Relaxed surfaces of NiAs2O4 (P42/mbc)

Miller indices refer to the conventional cell with roughly a = 8.2 Å, c = 5.6 Å. A slab's termination, or an adsorbate's site, needn't be the most stable one. Unless it was free, the lattice is the bulk crystal's, which may come from another functional.

A (001) slab (16 As, 8 Ni and 32 O atoms), relaxed in r2SCAN+U:
56
Lattice="8.263 0 0 0 8.263 0 0 0 25.2635" pbc="T T F"
O 3.071 0.906 6.944
O 7.203 3.226 6.944
As 1.461 0.746 7.426
As 5.593 3.386 7.425
Ni 4.126 0.242 8.401
Ni 8.258 3.89 8.401
O 5.507 1.796 8.548
O 1.376 2.336 8.548
O 6.008 4.909 8.498
O 1.876 7.486 8.499
O 0.977 5.132 9.617
O 5.108 7.262 9.617
As 6.82 1.407 9.776
As 2.689 2.724 9.776
O 3.171 1.075 9.904
O 7.303 3.057 9.904
As 5.142 5.534 9.958
As 1.01 6.861 9.959
Ni 4.137 0.001 11.208
Ni 0.005 4.131 11.208
O 6.607 5.556 11.157
O 2.476 6.839 11.158
O 5.796 1.329 11.306
O 1.664 2.802 11.307
O 0.795 5.316 12.588
As 2.502 5.666 12.583
As 6.633 6.729 12.583
O 4.926 7.079 12.588
O 3.337 1.184 12.676
As 1.63 1.534 12.68
As 5.761 2.597 12.68
O 7.468 2.947 12.675
O 6.599 5.461 13.957
O 2.467 6.934 13.957
Ni 4.126 -0.001 14.055
O 5.787 1.424 14.106
O 1.656 2.707 14.107
Ni 8.258 4.132 14.055
As 7.253 1.403 15.304
As 3.121 2.729 15.305
O 0.96 5.206 15.36
O 5.092 7.188 15.359
As 5.574 5.539 15.487
As 1.443 6.856 15.488
O 3.155 1.001 15.647
O 7.286 3.131 15.646
O 6.887 5.927 16.715
O 2.756 6.467 16.715
O 6.387 0.777 16.765
O 2.255 3.354 16.766
Ni 0.005 4.373 16.862
Ni 4.137 8.021 16.862
As 2.67 4.877 17.838
As 6.802 7.517 17.838
O 1.06 5.037 18.319
O 5.193 7.357 18.319
